Relaxed surfaces of FeCoAsGe (P21/c)

Miller indices refer to the conventional cell with roughly a = 6.6 Å, b = 5.4 Å, c = 6.8 Å, beta = 118.9°. A slab's termination, or an adsorbate's site, needn't be the most stable one. Unless it was free, the lattice is the bulk crystal's, which may come from another functional.

A (100) slab with H added as an adsorbate (8 As, 8 Co, 8 Fe, 8 Ge and 1 H atoms, net moment 0.4 μB), relaxed in RPBE with the first 22 atoms held:
33
Lattice="5.4907 0 0 0 6.9516 0 0 0 24.5982" pbc="T T F"
As 4.482 1.225 5.728
As 3.754 4.701 5.728
Fe 5.457 3.289 6.604
Fe 2.779 6.765 6.604
Co 2.853 2.643 6.889
Co 5.383 6.118 6.889
Ge 1.051 1.213 7.571
Ge 1.695 4.689 7.571
Ge 4.396 2.692 8.709
Ge 3.84 6.167 8.709
Co 2.729 1.232 9.555
Co 0.016 4.708 9.555
Fe 5.487 0.722 9.791
Fe 2.749 4.197 9.791
As 1.102 2.707 10.503
As 1.644 6.183 10.503
As 3.847 0.769 11.595
As 4.389 4.245 11.595
Fe 2.741 2.755 12.308
Fe 0.004 6.231 12.308
Co 5.474 2.244 12.544
Co 2.762 5.72 12.544
Ge 1.655 0.779 13.435
Ge 1.099 4.257 13.397
Ge 3.801 2.295 14.476
Ge 4.443 5.716 14.504
Co 2.654 4.298 15.209
Co 0.034 0.826 15.272
Fe 2.769 0.206 15.542
Fe 0.032 3.679 15.511
H 4.271 0.577 16.324
As 1.736 2.253 16.348
As 1.068 5.725 16.366

A (100) slab with O added as an adsorbate (8 As, 8 Co, 8 Fe, 8 Ge and 1 O atoms), relaxed in RPBE with the first 22 atoms held:
33
Lattice="5.4907 0 0 0 6.9516 0 0 0 24.5982" pbc="T T F"
As 4.482 1.225 5.728
As 3.754 4.701 5.728
Fe 5.457 3.289 6.604
Fe 2.779 6.765 6.604
Co 2.853 2.643 6.889
Co 5.383 6.118 6.889
Ge 1.051 1.213 7.571
Ge 1.695 4.689 7.571
Ge 4.396 2.692 8.709
Ge 3.84 6.167 8.709
Co 2.729 1.232 9.555
Co 0.016 4.708 9.555
Fe 5.487 0.722 9.791
Fe 2.749 4.197 9.791
As 1.102 2.707 10.503
As 1.644 6.183 10.503
As 3.847 0.769 11.595
As 4.389 4.245 11.595
Fe 2.741 2.755 12.308
Fe 0.004 6.231 12.308
Co 5.474 2.244 12.544
Co 2.762 5.72 12.544
Ge 1.638 0.794 13.442
Ge 1.12 4.241 13.448
Ge 4.454 5.746 14.411
Ge 3.796 2.299 14.533
Co 0.075 0.829 15.287
Co 2.668 4.308 15.302
Fe 5.488 3.724 15.518
Fe 2.736 0.209 15.584
As 1.662 2.296 16.364
O 2.297 5.688 16.672
As 0.391 5.816 16.665

A (100) slab with O added as an adsorbate (8 As, 8 Co, 8 Fe, 8 Ge and 1 O atoms, net moment 0.3 μB), relaxed in RPBE with the first 22 atoms held:
33
Lattice="5.4907 0 0 0 6.9516 0 0 0 24.5982" pbc="T T F"
As 4.482 1.225 5.728
As 3.754 4.701 5.728
Fe 5.457 3.289 6.604
Fe 2.779 6.765 6.604
Co 2.853 2.643 6.889
Co 5.383 6.118 6.889
Ge 1.051 1.213 7.571
Ge 1.695 4.689 7.571
Ge 4.396 2.692 8.709
Ge 3.84 6.167 8.709
Co 2.729 1.232 9.555
Co 0.016 4.708 9.555
Fe 5.487 0.722 9.791
Fe 2.749 4.197 9.791
As 1.102 2.707 10.503
As 1.644 6.183 10.503
As 3.847 0.769 11.595
As 4.389 4.245 11.595
Fe 2.741 2.755 12.308
Fe 0.004 6.231 12.308
Co 5.474 2.244 12.544
Co 2.762 5.72 12.544
Ge 1.645 0.792 13.404
Ge 1.097 4.243 13.513
Ge 3.796 2.333 14.467
Ge 4.43 5.871 14.465
Co 0.086 0.912 15.202
Co 2.754 4.411 15.41
Fe 2.728 0.333 15.543
Fe 5.361 3.815 15.781
As 1.615 2.316 16.422
As 1.024 5.893 16.377
O 3.969 4.037 16.795

A (100) slab (8 As, 8 Co, 8 Fe and 8 Ge atoms), relaxed in RPBE with the first 22 atoms held:
32
Lattice="5.4907 0 0 0 6.9516 0 0 0 24.5982" pbc="T T F"
As 4.482 1.225 5.728
As 3.754 4.701 5.728
Fe 5.457 3.289 6.604
Fe 2.779 6.765 6.604
Co 2.853 2.643 6.889
Co 5.383 6.118 6.889
Ge 1.051 1.213 7.571
Ge 1.695 4.689 7.571
Ge 4.396 2.692 8.709
Ge 3.84 6.167 8.709
Co 2.729 1.232 9.555
Co 0.016 4.708 9.555
Fe 5.487 0.722 9.791
Fe 2.749 4.197 9.791
As 1.102 2.707 10.503
As 1.644 6.183 10.503
As 3.847 0.769 11.595
As 4.389 4.245 11.595
Fe 2.741 2.755 12.308
Fe 0.004 6.231 12.308
Co 5.474 2.244 12.544
Co 2.762 5.72 12.544
Ge 1.651 0.785 13.395
Ge 1.093 4.26 13.396
Ge 3.792 2.273 14.529
Ge 4.439 5.749 14.528
Co 0.104 0.843 15.211
Co 2.637 4.319 15.214
Fe 2.711 0.195 15.503
Fe 0.029 3.672 15.501
As 1.735 2.259 16.371
As 1.002 5.735 16.371
